Relaxed structures from a DFT study of the aqueous equilibrium [NbO(O2)(OH)2(H2O)2]⁻ ⇌ [NbO(O2)(OH)3(H2O)]²⁻ + H⁺; ligand, in any protonation state: peroxide

They can include metastable forms and fragments. Learned potentials proposed many of the starting structures.

A dissolved species (3 H, 1 Nb and 6 O atoms, charge -2, singlet), relaxed in B3LYP-D4 in a continuum of water:
10
pbc="F F F"
Nb 0.091 0.325 -0.079
O -0.454 0.804 -1.966
O 0.98 1.025 -1.767
O 0.166 -1.268 1.229
O 2.117 0.097 0.321
O -0.274 1.762 0.879
O -1.809 -0.534 -0.179
H -0.723 -1.639 1.33
H 2.237 -0.401 1.142
H -2.331 -0.172 -0.909

A dissolved species (1 H, 1 Nb and 5 O atoms, charge -2, singlet), relaxed in B3LYP-D4 in a continuum of water:
7
pbc="F F F"
Nb -0.12 0.477 -0.058
O -2.028 -0.164 -0.073
O -1.112 -1.299 0.239
O 0.106 1.166 -1.714
O -0.08 1.776 1.194
O 1.599 -0.506 0.312
H 1.636 -1.45 0.1

A dissolved species (5 H, 1 Nb and 7 O atoms, charge -2, singlet), relaxed in B3LYP-D4 in a continuum of water:
13
pbc="F F F"
Nb -0.032 0.28 -0.139
O 0.197 1.965 -1.219
O 1.427 1.175 -1.197
O 1.457 -1.111 0.179
O -1.059 -1.204 0.836
O -1.829 1.197 0.2
O -0.601 -0.628 -1.878
O 0.585 1.161 1.587
H 2.3 -0.859 -0.224
H -2.397 0.637 0.749
H 1.452 0.874 1.907
H -0.501 -1.983 0.981
H -0.999 -1.504 -1.782

A dissolved species (3 H, 1 Nb and 6 O atoms, charge -2, singlet), relaxed in B3LYP-D4 in a continuum of water:
10
pbc="F F F"
Nb 0.152 0.153 -0.282
O -1.468 1.258 -0.723
O -0.36 2.093 -0.228
O 0.283 -0.95 1.434
O -1.22 -1.405 -0.581
O 1.034 -0.194 -1.779
O 1.916 0.886 0.569
H 1.838 1.044 1.52
H -0.424 -1.613 1.45
H -1.75 -1.272 -1.38

A dissolved species (5 H, 1 Nb and 7 O atoms, charge -2, singlet), relaxed in B3LYP-D4 in a continuum of water:
13
pbc="F F F"
Nb 0.085 -0.27 -0.745
O 1.067 -1.967 -0.218
O -0.351 -2.243 -0.46
O -0.38 1.736 -0.433
O -1.993 -0.26 -0.721
O 0.395 -0.248 -2.489
O 1.874 0.545 -0.045
O -0.342 -0.333 1.808
H 0.43 2.237 -0.261
H -2.31 0.652 -0.78
H 2.544 -0.136 0.104
H -1.246 -0.03 1.989
H 0.226 0.316 2.25

A dissolved species (3 H, 1 Nb and 6 O atoms, charge -2, singlet), relaxed in B3LYP-D4 in a continuum of water:
10
pbc="F F F"
Nb 0.227 0.363 -0.092
O 0.008 2.014 -1.237
O 0.794 0.985 -1.925
O -1.178 1.49 0.963
O -1.1 -1.041 0.606
O 1.572 0.628 1.025
O 1.016 -1.366 -0.97
H -1.563 0.969 1.682
H -0.89 -1.935 0.304
H 1.114 -2.107 -0.355

A dissolved species (5 H, 1 Nb and 7 O atoms, charge -2, singlet), relaxed in B3LYP-D4 in a continuum of water:
13
pbc="F F F"
Nb 0.115 -0.073 0.158
O 1.695 1.175 0.139
O 1.823 0.19 1.212
O -1.539 -1.063 -0.517
O 1.158 -1.278 -1.118
O -0.501 1.159 -1.377
O -0.895 1.177 1.407
O -0.119 -1.491 1.615
H 0.094 1.909 -1.519
H -0.939 -1.987 1.481
H 2.108 -1.105 -1.194
H -1.885 -0.66 -1.327
H -1.114 2.045 1.04

A dissolved species (5 H, 1 Nb and 7 O atoms, charge -2, singlet), relaxed in B3LYP-D4 in a continuum of water:
13
pbc="F F F"
Nb -0.23 -0.027 0.108
O -2.093 0.371 0.785
O -1.688 -1.004 1.077
O 1.653 0.392 -0.592
O 0.648 -1.879 0.175
O -0.926 -0.597 -1.717
O -0.462 1.916 -0.527
O 0.457 0.542 1.946
H 2.232 -0.382 -0.528
H 0.068 -2.565 0.535
H -1.344 0.106 -2.234
H 0.335 2.214 -0.988
H 1.349 0.913 1.961

A dissolved species with 12 outer waters (29 H, 1 Nb and 19 O atoms, charge -2, singlet), relaxed in B3LYP-D4 in a continuum of water:
49
pbc="F F F"
Nb 0.749 -0.279 -0.473
O 1.848 -1.941 -0.155
O 0.457 -2.296 -0.41
O 0.15 1.699 -0.09
O -1.351 -0.4 -0.42
O 0.994 -0.109 -2.22
O 2.553 0.599 0.125
O 0.461 -0.492 1.947
H 0.884 2.335 -0.082
H -1.715 0.475 -0.217
H 3.341 0.08 -0.14
H -0.413 -0.247 2.34
H 1.13 0.057 2.413
O -1.784 2.525 1.582
H -1.03 2.24 0.995
H -2.499 2.753 0.948
O -1.497 2.486 -2.137
H -0.855 2.221 -1.426
H -1.764 1.633 -2.544
O 2.769 3.188 -0.365
H 2.797 2.202 -0.193
H 3.067 3.593 0.463
O -0.858 -3.671 1.507
H -0.288 -3.186 0.854
H -1.674 -3.124 1.515
O -3.607 3.055 -0.504
H -3.844 3.989 -0.608
H -2.878 2.899 -1.161
O -1.482 -6.123 0.475
H -1.385 -6.744 1.211
H -1.254 -5.239 0.861
O 2.624 1.063 2.729
H 2.376 1.99 2.863
H 2.682 0.951 1.734
O -2.878 -1.781 1.221
H -3.743 -1.942 0.816
H -2.326 -1.305 0.526
O 3.367 -0.791 -3.297
H 2.477 -0.517 -2.946
H 3.623 -0.085 -3.91
O -1.998 0.193 2.985
H -2.49 -0.458 2.44
H -2.041 1.044 2.481
O -2.256 -0.152 -2.956
H -3.219 -0.245 -2.916
H -1.94 -0.368 -2.037
O 4.802 -0.798 -0.95
H 5.551 -0.19 -1.034
H 4.366 -0.789 -1.839

A dissolved species with 12 outer waters (29 H, 1 Nb and 19 O atoms, charge -2, singlet), relaxed in B3LYP-D4 in a continuum of water:
49
pbc="F F F"
Nb 0.146 -0.204 0.159
O 1.024 -2.016 0.467
O -0.416 -2.167 0.329
O -0.158 1.811 0.44
O -1.915 -0.081 0.305
O 0.337 -0.118 -1.627
O 2.053 0.398 0.685
O -0.025 -0.183 2.613
H 0.649 2.344 0.447
H -2.212 0.838 0.233
H 2.657 -0.346 0.819
H -0.962 -0.33 2.876
H 0.25 0.688 2.998
O 1.14 -1.942 -3.418
H 0.822 -1.642 -4.282
H 0.889 -1.216 -2.787
O -3.148 -2.521 -3.013
H -2.299 -2.884 -2.654
H -3.758 -3.273 -3.002
O 2.855 2.643 1.831
H 2.638 3.269 1.107
H 2.63 1.759 1.42
O -2.698 -0.938 2.744
H -2.528 -0.654 1.804
H -2.371 -1.862 2.776
O 0.823 2.218 3.613
H 1.216 2.15 4.496
H 1.575 2.464 3.012
O 1.769 2.071 -2.477
H 1.25 2.43 -3.212
H 1.251 1.286 -2.168
O -1.338 -3.44 2.542
H -1.036 -3.026 1.694
H -0.544 -3.35 3.099
O 2.073 4.009 -0.526
H 1.24 4.503 -0.5
H 1.936 3.32 -1.224
O 1.447 -2.497 3.17
H 1.441 -2.516 2.186
H 0.986 -1.645 3.316
O -1.664 3.032 -1.474
H -1.119 2.607 -0.762
H -1.698 2.346 -2.173
O -0.763 -3.474 -2.037
H -0.658 -3.021 -1.163
H -0.091 -3.039 -2.607
O -1.61 0.815 -3.262
H -0.899 0.421 -2.694
H -1.185 0.965 -4.119

A dissolved species with 12 outer waters (29 H, 1 Nb and 19 O atoms, charge -2, singlet), relaxed in B3LYP-D4 in a continuum of water:
49
pbc="F F F"
Nb -0.269 -0.371 -1.426
O 0.406 1.03 -2.7
O 1.41 -0.005 -2.482
O 0.817 -2.02 -0.804
O -1.504 -1.108 0.088
O -1.837 0.969 -1.438
O -1.098 -1.507 -2.752
O 0.614 0.648 0.162
H 1.734 -1.863 -0.507
H -2.588 0.628 -0.931
H 1.416 1.137 -0.069
H -1.052 -1.846 0.523
H -1.471 -2.418 -2.652
O -1.51 3.433 -0.373
H -1.256 3.177 0.539
H -1.668 2.55 -0.808
O -3.827 -2.228 -0.669
H -4.237 -2.57 0.139
H -2.992 -1.775 -0.362
O 3.463 -1.491 0.403
H 2.929 -1.191 1.171
H 3.623 -0.675 -0.127
O -0.116 -4.448 -0.509
H -0.364 -4.558 0.42
H 0.27 -3.519 -0.574
O -2.243 -3.945 -2.191
H -1.534 -4.21 -1.556
H -2.903 -3.467 -1.637
O 0.949 3.526 -1.653
H 0.847 2.636 -2.067
H 0.097 3.629 -1.163
O -0.643 2.121 1.994
H -1.45 1.571 2.134
H -0.149 1.593 1.303
O 3.766 0.726 -1.262
H 2.922 0.533 -1.737
H 3.575 1.549 -0.756
O -2.732 0.294 2.025
H -3.55 0.641 1.64
H -2.3 -0.223 1.288
O 2.993 3.061 0.074
H 2.621 2.918 0.957
H 2.215 3.285 -0.505
O 1.536 -0.723 2.294
H 1.13 -0.268 1.508
H 1.542 -0.021 2.978
O 1.197 1.571 3.952
H 0.474 1.826 3.322
H 0.748 1.397 4.793

A dissolved species with 12 outer waters (29 H, 1 Nb and 19 O atoms, charge -2, singlet), relaxed in B3LYP-D4 in a continuum of water:
49
pbc="F F F"
Nb -0.456 -0.383 -0.583
O -0.392 0.969 -2.086
O 0.868 0.254 -1.963
O 1.106 -1.608 -0.07
O -1.296 -1.546 0.929
O -2.287 0.52 -0.349
O -1.141 -1.728 -1.898
O 0.224 0.939 0.78
H 1.932 -1.473 -0.575
H -2.812 0.1 0.348
H 1.149 0.921 1.098
H -0.657 -2.202 1.246
H -1.404 -2.648 -1.682
O 3.092 1.553 -1.095
H 2.859 2.465 -0.8
H 2.235 1.174 -1.412
O -0.275 3.611 -1.388
H -1.04 3.601 -0.765
H -0.236 2.668 -1.685
O -2.333 -0.262 3.129
H -1.961 0.642 3.067
H -1.95 -0.729 2.347
O -1.143 2.262 2.598
H -0.572 1.787 1.92
H -0.525 2.689 3.21
O 3.77 -1.212 -1.185
H 4.32 -1.537 -0.456
H 3.78 -0.24 -1.086
O -0.84 -1.467 -4.558
H -1.255 -2.253 -4.943
H -0.96 -1.577 -3.575
O -3.532 -2.931 0.548
H -3.748 -3.361 1.389
H -2.721 -2.375 0.737
O -2.462 3.151 0.274
H -2.449 2.196 -0.012
H -2.074 3.1 1.172
O 2.939 0.956 1.69
H 3.145 1.025 0.734
H 2.875 -0.005 1.892
O 2.145 4.017 -0.234
H 2.044 3.935 0.726
H 1.227 3.898 -0.599
O 2.283 -1.679 2.295
H 2.945 -2.383 2.24
H 1.786 -1.72 1.424
O -2.097 -4.314 -1.325
H -2.671 -3.95 -0.605
H -1.435 -4.853 -0.865
